Relaxed structures from a DFT study of these cases:
- an O vacancy with added 2 H near the interface of amorphous Al2O3 on amorphous InGaZnO4
- an O vacancy near the interface of amorphous Al2O3 on amorphous InGaZnO4

They can include metastable forms and reference structures, such as a clean host or a free molecule. Learned potentials proposed many of the starting structures, and made any amorphous part.

A periodic cell (Al52Ga20H2In20O157Zn20, charge +4), relaxed in r2SCAN:
271
Lattice="11 0 0 0 11 0 0 0 25.6374" pbc="T T T"
Al 0.641 0.755 0.001
O 0.323 9.936 0.246
In 2.527 3.844 0.59
Zn 3.751 0.43 0.785
O 5.688 7.236 0.791
Ga 8.232 3.346 0.902
In 9.479 8.938 0.94
Zn 6.973 10.835 1
O 8.86 5.047 1.146
Ga 5.683 5.345 1.06
In 10.865 6.035 1.056
O 1.327 7.672 1.119
O 3.823 5.352 1.226
In 3.488 7.467 1.191
O 6.223 3.22 1.278
O 3.282 9.687 1.634
O 3.246 2.132 1.726
O 0.535 0.88 1.825
Zn 1.425 9.673 1.943
O 9.309 2.336 1.974
Zn 0.163 2.806 2.099
O 1.001 4.519 2.066
O 5.521 0.194 2.243
O 8.646 10.464 2.222
O 9.644 7.37 2.396
Ga 5.673 2.003 2.574
O 6.349 5.521 2.862
Ga 10.172 0.298 2.967
Zn 8.386 5.718 3.013
O 4.258 7.607 3.172
O 0.193 9.661 3.433
Ga 2.805 1.94 3.503
In 4.186 9.796 3.578
O 7.11 1.82 3.727
O 1.092 6.668 3.684
O 4.567 2.603 3.949
Zn 8.765 2.715 3.857
Ga 1.333 4.837 3.946
Ga 10.7 7.852 3.896
O 1.307 2.888 4.026
Zn 5 4.631 4.016
O 2.801 0.287 4.225
O 9.321 4.46 4.276
In 6.036 7.282 4.317
Zn 2.884 7.02 4.418
O 6.024 9.358 4.418
In 7.407 10.856 4.412
O 9.964 1.236 4.544
O 3.173 5.03 4.568
O 7.942 6.844 4.973
Zn 1.426 10.056 4.993
O 2.902 8.795 5.161
O 6.217 4.135 5.496
Ga 5.639 2.375 5.597
Zn 0.09 2.842 5.634
O 10.639 8.023 5.684
O 8.764 10.017 5.695
O 0.832 4.83 5.846
In 8.273 4.953 5.996
O 6.603 0.922 6.081
O 4.984 6.745 6.103
In 2.748 4.093 6.495
O 4.059 2.333 6.605
Zn 0.291 6.483 6.706
In 8.709 8.168 6.693
O 0.859 10.679 6.738
In 9.81 0.444 6.78
O 9.67 2.582 7.013
In 3.9 8.28 6.97
Zn 2.713 0.849 7.059
O 1.454 2.488 7.096
O 4.17 10.361 7.349
Zn 5.635 5.396 7.422
O 9.416 6.209 7.374
O 1.779 7.59 7.575
O 7.378 4.428 7.813
O 6.966 8.753 7.792
In 6.365 10.8 7.809
Ga 0.838 9.197 7.874
O 3.985 4.503 8.094
O 8.398 0.385 8.381
O 10.11 8.866 8.421
In 8.021 2.546 8.519
Ga 4.333 2.675 8.573
O 6.003 1.876 8.652
In 0.218 3.034 8.748
Zn 8.504 5.515 9.032
O 3.258 1.137 9.078
O 4.177 8.284 9.086
O 10.883 1.041 9.324
O 5.904 6.081 9.303
O 1.918 9.703 9.341
Ga 3.834 10.178 9.265
O 9.443 3.833 9.608
Zn 2.223 7.548 9.571
In 6.288 8.122 9.669
O 5.625 10.405 9.925
Zn 1.57 0.506 9.997
O 1.677 3.859 9.965
Ga 9.953 7.913 10.029
O 8.283 7.072 10.204
Ga 4.647 5.246 10.331
O 0.436 6.902 10.319
In 9.322 0.202 10.396
O 4.5 3.369 10.413
Zn 5.974 1.421 10.59
O 7.91 1.745 10.642
O 3.146 6.354 10.778
Ga 2.829 2.97 11.197
O 9.697 9.35 11.214
In 1.184 5.313 11.529
O 2.13 1.339 11.613
In 9.146 3.064 11.66
O 3.41 9.349 11.768
Zn 7.456 6.353 11.944
O 5.372 5.898 12.024
Ga 4.193 7.484 11.96
O 5.903 8.431 11.975
O 0.005 3.591 12.237
Zn 5.065 10.317 12.245
O 5.149 1.228 12.291
O 10.053 1.01 12.425
O 8.099 4.654 12.444
O 2.762 4.157 12.581
Ga 0.856 1.235 12.894
Ga 9.798 8.917 13.002
O 8.299 7.751 13.257
O 0.567 8.308 13.284
Ga 2.303 9.17 13.255
Zn 4.316 4.839 13.405
O 0.532 5.618 13.532
O 3.227 7.405 13.503
Ga 5.916 2.033 13.704
O 7.781 2.213 13.733
Ga 6.679 8.465 13.761
O 1.478 10.761 13.848
Al 0.078 3.986 14.015
O 5.849 3.841 14.055
Al 7.723 4.073 14.061
O 6.284 10.217 14.064
O 0.704 2.31 14.356
O 9.533 10.041 14.438
Al 0.684 7.01 14.494
In 9.37 1.173 14.666
O 9.437 3.821 14.797
O 7.442 5.546 15.117
O 3.06 9.27 15.134
O 5.74 7.619 15.244
O 4.078 5.72 15.348
Al 3.577 7.534 15.308
O 5.367 1.478 15.435
O 10.225 7.335 15.411
Al 1.853 10.467 15.584
O 1.92 6.795 15.697
Al 6.263 10.967 15.658
O 3.059 3.402 15.837
Al 5.772 5.723 15.822
O 0.688 4.272 15.895
Al 8.719 6.556 15.883
Al 9.816 9.046 15.863
Al 1.395 2.515 16.055
Al 2.405 5.072 16.055
O 7.933 0.372 16.169
O 2.223 0.986 16.317
O 8.222 8.287 16.304
Al 4.6 2.784 16.428
O 0.392 9.7 16.404
O 10.562 1.972 16.605
Al 9.906 3.716 16.605
O 5.732 4.141 16.835
O 5.57 9.802 16.803
Al 6.543 8.252 16.878
O 9.072 5.317 17.116
O 8.17 2.964 17.153
O 3.899 7.703 17.29
Al 7.382 4.501 17.449
O 6.665 6.423 17.397
Al 8.042 1.295 17.664
O 2.352 5.3 17.844
Al 4.152 9.369 17.756
O 2.666 10.18 17.805
O 4.273 1.915 17.981
O 1.607 2.646 18.055
Al 0.91 9.605 18.117
Al 2.587 1.067 18.151
Al 2.711 6.921 18.366
O 10.482 3.758 18.468
O 6.624 0.684 18.566
Al 10.907 1.924 18.557
O 1.302 7.938 18.696
O 6.821 8.569 18.674
O 0.781 0.274 18.791
O 9.328 1.036 18.828
O 10.215 9.205 18.819
Al 1.318 4.279 18.859
Al 7.304 6.894 19.077
O 7.646 4.753 19.216
Al 5.356 1.703 19.337
Al 9.534 5.061 19.318
O 9.043 6.834 19.374
Al 10.674 7.586 19.532
O 4.575 9.456 19.555
Al 6.428 10.077 19.639
O 0.311 5.743 19.71
Al 9.565 10.552 19.745
O 3.593 6.728 19.915
O 2.964 0.946 20.024
O 6.077 6.417 20.326
O 0.517 2.119 20.369
O 2.362 4.187 20.405
O 5.967 2.982 20.464
O 8.012 10.288 20.482
Al 1.185 0.386 20.584
Al 6.508 4.688 20.572
Al 4.896 7.839 20.623
O 5.506 0.525 20.729
O 2.108 9.782 20.913
Al 3.789 10.608 20.888
O 9.644 4.604 21.058
Al 3.107 5.6 21.199
O 10.52 10.681 21.192
O 10.859 7.842 21.313
Al 1.615 2.916 21.438
O 6.152 8.889 21.352
Al 0.189 5.521 21.596
Al 1.73 8.256 21.746
Al 6.521 1.682 21.84
O 1.766 6.432 21.964
O 3.686 8.128 22.008
Al 7.486 9.714 22.028
O 8.203 2.211 22.212
O 7.196 4.835 22.238
Al 8.741 3.932 22.342
O 4.444 5.017 22.394
O 1.268 0.78 22.453
O 2.966 2.478 22.499
O 0.782 4.006 22.534
O 3.991 10.94 22.748
Al 10.959 10.712 22.864
O 6.911 0.11 22.959
O 10.195 6.103 23.07
Al 10.237 7.885 23.072
O 8.749 8.95 23.07
O 5.673 2.473 23.19
Al 4.194 3.422 23.167
O 0.713 9.047 23.291
Al 2.697 0.949 23.388
Al 6.005 5.482 23.378
O 5.771 7.164 23.733
Al 4.192 8.164 23.655
Al 8.833 1.805 23.872
O 9.543 3.481 23.878
H 10.669 5.903 23.916
Al 5.396 10.96 23.859
H 8.458 9.134 24.014
O 10.12 0.599 24.162
Al 0.26 3.76 24.201
O 5.17 9.367 24.535
O 2.821 7.968 24.704
O 4.011 3.238 24.879
O 6.213 4.656 24.913
O 2.303 0.447 24.994
O 10.359 7.721 24.975
Al 5.85 2.714 25.1
O 0.829 5.167 25.052
Al 1.104 8.439 25.101
O 7.7 2.141 25.179
Al 6.317 8.173 25.159
O 5.411 0.904 25.332
O 0.777 2.546 25.36
O 7.679 9.236 25.512

A periodic cell (Al52Ga20H2In20O157Zn20, charge +4), relaxed in r2SCAN:
271
Lattice="11 0 0 0 11 0 0 0 25.6374" pbc="T T T"
O 7.593 9.164 0.18
O 0.255 9.892 0.16
In 2.477 3.871 0.569
Zn 3.685 0.46 0.737
Ga 8.174 3.433 0.73
O 5.698 7.231 0.814
In 9.505 8.865 0.901
O 8.815 5.119 1.049
In 10.842 5.995 1.028
Ga 5.618 5.185 1.087
O 1.216 7.675 1.09
In 3.292 7.448 1.226
O 6.141 3.243 1.266
O 3.781 5.389 1.263
Zn 7.034 10.536 1.454
O 3.275 9.647 1.611
O 3.167 2.165 1.693
O 0.466 0.833 1.75
O 9.205 2.39 1.802
Zn 0.068 2.776 1.814
H 5.71 7.506 1.753
Zn 1.42 9.824 1.836
O 5.428 0.216 2.141
O 0.915 4.459 2.105
O 9.684 7.324 2.427
O 8.762 10.336 2.377
Ga 5.722 1.979 2.554
O 6.359 5.565 2.839
Ga 10.274 0.216 3.034
Zn 8.401 5.714 2.963
O 4.422 7.639 3.089
O 0.325 9.634 3.447
Ga 2.835 1.942 3.479
In 4.271 9.821 3.527
O 1.243 6.66 3.641
O 7.144 1.747 3.698
Zn 8.784 2.719 3.695
O 4.611 2.587 3.916
Ga 1.352 4.802 3.94
Ga 10.824 7.816 3.86
Zn 5.064 4.629 4.042
O 2.853 0.261 4.156
O 1.426 2.878 4.15
O 9.282 4.457 4.223
O 6.229 9.414 4.184
Zn 3.031 6.99 4.401
In 6.119 7.346 4.422
O 9.938 1.264 4.483
O 3.227 5.022 4.548
In 7.635 10.896 4.574
Zn 1.549 10.008 4.995
O 7.985 6.848 5.057
O 3.059 8.768 5.136
O 6.255 4.088 5.502
Ga 5.649 2.332 5.579
Zn 0.079 2.698 5.608
O 10.709 7.972 5.652
O 0.826 4.797 5.819
O 8.929 10.061 5.895
In 8.324 4.924 5.993
O 6.618 0.899 6.118
O 5.021 6.733 6.112
In 2.734 4.002 6.418
O 4.06 2.262 6.572
Zn 0.347 6.442 6.688
In 8.79 8.142 6.722
O 0.987 10.62 6.752
In 3.941 8.249 7.013
In 9.954 0.375 7.139
Zn 2.739 0.803 7.084
O 1.443 2.438 7.114
O 9.685 2.515 7.057
Zn 5.649 5.341 7.428
O 9.486 6.183 7.39
O 4.204 10.324 7.395
O 1.849 7.541 7.575
O 7.42 4.437 7.811
O 6.988 8.73 7.779
Ga 0.922 9.134 7.877
In 6.371 10.785 7.857
O 3.974 4.461 8.011
O 10.178 8.878 8.421
O 8.351 0.36 8.522
In 8.014 2.549 8.541
Ga 4.322 2.669 8.548
O 5.999 1.884 8.648
In 0.227 3.045 8.746
Zn 8.554 5.516 9.038
O 3.268 1.124 9.089
O 4.211 8.258 9.126
O 10.856 0.978 9.244
O 5.912 6.047 9.307
Ga 3.854 10.151 9.324
O 1.947 9.674 9.367
O 9.46 3.825 9.621
Zn 2.257 7.512 9.591
In 6.325 8.091 9.665
Zn 1.56 0.491 9.967
O 1.675 3.861 9.968
O 5.641 10.405 9.959
Ga 9.988 7.941 10.052
O 8.318 7.085 10.199
O 0.461 6.911 10.33
O 4.501 3.367 10.392
Ga 4.687 5.236 10.387
In 9.299 0.246 10.498
Zn 5.955 1.46 10.589
O 7.887 1.807 10.684
O 3.173 6.337 10.803
Ga 2.834 2.963 11.186
O 9.728 9.368 11.239
In 1.207 5.317 11.55
O 2.085 1.348 11.576
In 9.141 3.106 11.691
O 3.444 9.357 11.761
Zn 7.487 6.398 11.972
Ga 4.224 7.489 11.971
O 5.941 8.422 11.982
O 5.398 5.9 12.051
O 0 3.632 12.25
Zn 5.107 10.323 12.245
O 5.145 1.241 12.289
O 10.061 1.03 12.419
O 8.114 4.699 12.47
O 2.788 4.149 12.569
Ga 0.86 1.243 12.906
Ga 9.823 8.95 13.037
Ga 2.328 9.178 13.25
O 8.327 7.788 13.27
O 0.581 8.324 13.307
Zn 4.316 4.843 13.437
O 3.244 7.416 13.501
O 0.576 5.632 13.559
Ga 5.943 2.043 13.687
O 7.811 2.233 13.739
Ga 6.702 8.485 13.782
O 1.498 10.772 13.836
O 5.868 3.848 14.046
Al 0.082 4.01 14.032
Al 7.73 4.102 14.081
O 6.294 10.237 14.061
O 0.727 2.343 14.344
Al 0.695 7.028 14.52
O 9.554 10.068 14.481
In 9.355 1.192 14.749
O 9.443 3.843 14.816
O 7.46 5.581 15.126
O 3.09 9.289 15.109
O 4.1 5.75 15.344
Al 3.597 7.559 15.313
O 5.762 7.649 15.255
O 5.362 1.498 15.397
O 10.239 7.341 15.45
Al 1.883 10.478 15.575
O 1.941 6.822 15.71
Al 6.235 10.985 15.661
O 3.061 3.437 15.789
Al 5.792 5.775 15.837
O 0.689 4.289 15.919
Al 8.728 6.571 15.932
Al 9.845 9.06 15.908
Al 1.412 2.538 16.042
Al 2.418 5.097 16.055
O 7.888 0.391 16.205
O 2.224 1.004 16.294
O 8.243 8.31 16.326
Al 4.616 2.83 16.377
O 0.438 9.711 16.402
O 10.572 1.968 16.578
Al 9.904 3.706 16.621
O 5.741 4.184 16.802
O 5.57 9.812 16.809
Al 6.568 8.287 16.903
O 8.16 2.958 17.157
O 9.073 5.305 17.152
O 3.923 7.712 17.302
O 6.684 6.457 17.406
Al 7.367 4.49 17.467
Al 7.944 1.307 17.717
O 2.384 5.31 17.845
Al 4.189 9.366 17.805
O 2.712 10.191 17.78
O 4.268 1.982 17.885
O 1.606 2.652 18.049
Al 2.627 1.087 18.11
Al 0.961 9.624 18.116
Al 2.741 6.93 18.382
Al 10.918 1.894 18.543
O 10.471 3.717 18.475
O 6.515 0.71 18.607
O 1.331 7.955 18.697
O 6.827 8.605 18.701
O 10.222 9.192 18.737
O 0.858 0.287 18.819
O 9.325 0.997 18.773
Al 1.311 4.295 18.831
Al 7.292 6.92 19.098
O 7.614 4.734 19.225
Al 9.509 5.055 19.273
O 9.032 6.838 19.34
Al 5.091 1.653 19.412
Al 10.677 7.572 19.467
O 0.301 5.743 19.638
O 4.61 9.429 19.615
Al 6.421 10.133 19.676
Al 9.498 10.498 19.674
O 3.285 0.988 19.898
O 3.595 6.756 19.943
O 6.065 6.421 20.325
O 0.549 2.075 20.401
O 2.336 4.204 20.401
O 5.842 2.981 20.454
O 7.985 10.314 20.483
Al 6.444 4.667 20.558
Al 1.055 0.334 20.669
Al 4.94 7.852 20.694
O 5.552 0.479 20.812
O 2.121 9.825 20.875
Al 3.815 10.598 20.908
O 9.63 4.623 21.01
O 10.468 10.621 21.093
Al 3.073 5.625 21.197
O 10.85 7.735 21.262
Al 1.529 3.009 21.447
O 6.219 8.845 21.502
Al 0.113 5.64 21.56
Al 1.724 8.277 21.745
Al 6.493 1.719 21.817
O 1.742 6.448 21.975
O 3.672 8.155 22.033
Al 7.576 9.764 22.099
O 8.173 2.28 22.165
O 7.131 4.848 22.229
Al 8.713 4.007 22.321
O 4.376 5.01 22.377
O 1.085 0.582 22.53
O 2.794 2.411 22.531
O 0.702 4.102 22.524
Al 10.618 10.547 22.848
O 3.929 10.917 22.751
O 9.069 9.289 22.932
O 6.927 0.183 23.006
O 9.879 6.138 22.984
Al 10.157 7.915 23.021
O 5.589 2.528 23.128
Al 4.071 3.392 23.105
O 0.719 8.942 23.249
Al 2.551 0.83 23.371
Al 5.929 5.449 23.386
Al 4.171 8.191 23.681
Al 5.369 0 23.843
Al 8.732 1.831 23.835
O 5.696 7.122 23.837
O 9.488 3.538 23.88
H 10.025 5.952 23.922
O 10.024 0.651 24.179
Al 0.219 3.8 24.191
O 5.186 9.391 24.527
O 2.815 7.958 24.746
O 3.958 3.402 24.829
O 6.209 4.684 24.944
O 10.325 7.619 24.939
O 2.2 0.447 25.012
Al 5.747 2.727 25.037
Al 1.054 8.387 25.03
O 7.566 2.242 25.074
O 0.925 5.113 25.102
Al 6.333 8.215 25.13
O 5.178 1.015 25.224
O 0.649 2.545 25.36
Al 0.487 0.731 25.513

A periodic cell (Al52Ga20H2In20O157Zn20, charge +4), relaxed in r2SCAN:
271
Lattice="11 0 0 0 11 0 0 0 25.6374" pbc="T T T"
O 0.219 9.885 0.167
O 7.496 9.016 0.355
In 2.452 3.845 0.594
Zn 3.661 0.429 0.742
Ga 8.103 3.47 0.698
O 5.437 7.219 0.837
In 9.461 8.852 0.891
O 8.795 5.141 1.018
In 10.824 5.987 1.025
In 3.263 7.402 1.039
O 1.201 7.666 1.04
Ga 5.569 5.288 1.092
O 6.113 3.281 1.268
O 3.709 5.35 1.382
O 3.276 9.562 1.639
O 0.441 0.843 1.741
O 3.113 2.128 1.688
Zn 10.995 2.773 1.74
O 9.136 2.414 1.761
Zn 1.411 9.729 1.808
Zn 6.917 10.15 1.848
O 5.361 0.221 2.138
O 0.858 4.428 2.126
O 9.696 7.309 2.439
H 5.088 7.427 2.368
O 8.802 10.281 2.446
Ga 5.747 1.971 2.521
O 6.368 5.605 2.877
Zn 8.398 5.693 2.923
Ga 10.313 0.183 3.036
O 4.515 7.623 3.167
Ga 2.849 1.933 3.48
O 0.371 9.613 3.457
In 4.282 9.862 3.528
O 1.258 6.654 3.629
O 7.125 1.761 3.729
Zn 8.778 2.727 3.651
O 4.622 2.592 3.884
Ga 1.35 4.789 3.933
Ga 10.828 7.8 3.871
O 6.38 9.423 3.897
Zn 5.091 4.625 4.048
O 2.869 0.264 4.202
O 1.487 2.88 4.222
O 9.272 4.458 4.21
Zn 3.018 6.956 4.436
O 9.913 1.254 4.458
In 6.242 7.382 4.483
O 3.243 5.026 4.552
In 7.747 10.934 4.597
Zn 1.583 9.966 5.003
O 8.073 6.868 5.13
O 3.14 8.746 5.099
Ga 5.666 2.297 5.534
O 6.269 4.063 5.525
Zn 0.075 2.673 5.608
O 10.77 7.979 5.669
O 0.825 4.789 5.812
O 8.972 10.059 5.949
In 8.371 4.91 6.007
O 6.552 0.8 6.075
O 5.085 6.747 6.108
In 2.734 3.949 6.376
O 4.075 2.229 6.546
Zn 0.387 6.429 6.695
In 8.85 8.139 6.776
O 1.026 10.6 6.755
In 3.975 8.223 7.031
Zn 2.763 0.781 7.068
O 1.44 2.414 7.124
O 9.687 2.498 7.055
In 10 0.362 7.201
Zn 5.668 5.3 7.414
O 9.543 6.17 7.419
O 4.213 10.294 7.399
O 1.894 7.534 7.573
O 7.458 4.443 7.82
O 7.011 8.722 7.788
Ga 0.958 9.119 7.881
In 6.386 10.778 7.873
O 3.977 4.442 7.968
O 10.214 8.882 8.441
O 8.36 0.358 8.539
Ga 4.332 2.661 8.521
O 6.014 1.883 8.624
In 8.029 2.551 8.553
In 0.248 3.044 8.754
O 3.284 1.116 9.081
Zn 8.592 5.509 9.053
O 4.233 8.251 9.146
O 10.867 0.97 9.253
O 5.916 6.032 9.295
Ga 3.869 10.144 9.331
O 1.965 9.663 9.378
O 9.482 3.812 9.63
Zn 2.275 7.506 9.603
In 6.342 8.071 9.671
Zn 1.578 0.485 9.968
O 1.692 3.861 9.973
O 5.65 10.415 9.963
Ga 10.009 7.941 10.072
O 8.337 7.081 10.204
O 0.48 6.909 10.337
O 4.515 3.362 10.372
Ga 4.706 5.231 10.397
In 9.298 0.25 10.515
Zn 5.95 1.473 10.58
O 7.883 1.815 10.688
O 3.187 6.329 10.809
Ga 2.855 2.957 11.182
O 9.732 9.37 11.247
O 2.088 1.35 11.576
In 1.222 5.311 11.559
In 9.146 3.101 11.704
O 3.448 9.362 11.764
Zn 7.496 6.402 11.986
Ga 4.231 7.494 11.973
O 5.946 8.425 11.978
O 5.41 5.904 12.055
Zn 5.11 10.331 12.245
O 5.141 1.25 12.283
O 0.004 3.637 12.255
O 10.063 1.037 12.414
O 8.116 4.699 12.468
O 2.805 4.142 12.565
Ga 0.862 1.25 12.908
Ga 9.821 8.956 13.046
O 8.324 7.795 13.273
O 0.577 8.328 13.311
Ga 2.327 9.183 13.252
Zn 4.317 4.851 13.444
O 3.244 7.418 13.498
O 0.583 5.635 13.563
Ga 5.941 2.046 13.685
O 7.811 2.233 13.74
Ga 6.698 8.49 13.785
O 1.492 10.776 13.837
O 5.868 3.849 14.039
Al 0.075 4.017 14.038
Al 7.724 4.107 14.08
O 6.287 10.243 14.056
O 0.714 2.347 14.347
Al 0.684 7.033 14.525
O 9.542 10.076 14.485
In 9.349 1.198 14.767
O 9.432 3.853 14.816
O 7.447 5.594 15.113
O 3.081 9.293 15.105
O 4.092 5.753 15.342
Al 3.592 7.564 15.312
O 5.749 7.656 15.25
O 5.351 1.504 15.393
O 10.226 7.345 15.452
Al 1.875 10.481 15.581
O 1.934 6.829 15.71
Al 6.222 10.99 15.659
O 3.049 3.442 15.786
Al 5.784 5.781 15.837
O 0.675 4.295 15.918
Al 8.711 6.575 15.932
Al 9.83 9.065 15.913
Al 1.399 2.544 16.045
Al 2.406 5.101 16.053
O 7.874 0.393 16.209
O 2.211 1.012 16.291
O 8.226 8.315 16.323
Al 4.601 2.831 16.377
O 0.422 9.717 16.4
O 10.555 1.973 16.576
Al 9.886 3.711 16.622
O 5.729 4.187 16.796
O 5.553 9.817 16.8
Al 6.551 8.295 16.903
O 9.051 5.306 17.148
O 8.143 2.958 17.156
O 3.909 7.72 17.294
O 6.667 6.462 17.4
Al 7.348 4.487 17.472
Al 7.92 1.308 17.723
O 2.364 5.314 17.84
Al 4.17 9.377 17.796
O 2.689 10.194 17.764
O 4.249 1.985 17.883
O 1.586 2.659 18.045
Al 2.607 1.093 18.11
Al 0.94 9.632 18.116
Al 2.719 6.938 18.368
Al 10.898 1.9 18.545
O 10.451 3.721 18.472
O 6.492 0.71 18.61
O 1.307 7.961 18.689
O 6.807 8.61 18.699
O 10.198 9.201 18.731
O 0.842 0.296 18.814
O 9.307 1.002 18.771
Al 1.292 4.301 18.83
Al 7.271 6.924 19.095
O 7.592 4.739 19.227
Al 9.488 5.057 19.275
O 9.011 6.84 19.331
Al 5.071 1.656 19.414
Al 10.653 7.576 19.458
O 0.278 5.748 19.632
O 4.581 9.441 19.598
Al 6.395 10.13 19.692
Al 9.471 10.502 19.675
O 3.261 0.992 19.897
O 3.576 6.758 19.923
O 6.044 6.43 20.319
O 0.529 2.085 20.398
O 5.817 2.99 20.447
O 2.314 4.21 20.398
O 7.962 10.328 20.491
Al 6.415 4.675 20.56
Al 1.033 0.346 20.669
Al 4.913 7.859 20.668
O 5.523 0.49 20.817
O 2.09 9.837 20.867
Al 3.792 10.599 20.91
O 9.612 4.62 21.008
O 10.446 10.633 21.088
Al 3.049 5.638 21.185
O 10.815 7.742 21.251
Al 1.511 3.014 21.448
O 6.184 8.874 21.467
Al 0.089 5.646 21.556
Al 1.692 8.291 21.735
Al 6.455 1.735 21.828
O 1.716 6.465 21.959
O 3.647 8.178 21.992
Al 7.534 9.781 22.107
O 8.142 2.286 22.162
O 7.107 4.861 22.228
Al 8.685 4.011 22.318
O 4.35 5.029 22.358
O 1.061 0.593 22.532
O 2.771 2.412 22.538
O 0.692 4.118 22.523
Al 10.584 10.563 22.84
O 3.906 10.902 22.758
O 9.027 9.305 22.931
O 6.888 0.197 23.017
O 9.844 6.147 22.969
Al 10.108 7.926 22.998
O 5.554 2.57 23.12
Al 4.033 3.42 23.1
O 0.665 8.964 23.226
Al 2.533 0.827 23.377
Al 5.902 5.475 23.383
Al 4.164 8.24 23.633
Al 8.697 1.841 23.837
O 5.665 7.154 23.796
Al 5.344 0.007 23.876
O 9.475 3.543 23.871
H 9.966 5.965 23.912
O 9.991 0.655 24.18
Al 0.203 3.803 24.185
O 2.756 7.991 24.645
O 5.159 9.4 24.557
O 3.921 3.47 24.822
O 10.286 7.625 24.918
O 2.17 0.416 25.014
O 7.51 2.293 25.035
Al 5.698 2.767 25.034
O 6.174 4.728 24.954
Al 0.999 8.4 24.985
O 0.915 5.103 25.117
O 5.085 1.071 25.202
Al 6.208 8.15 25.236
O 0.631 2.535 25.345
Al 0.461 0.719 25.512
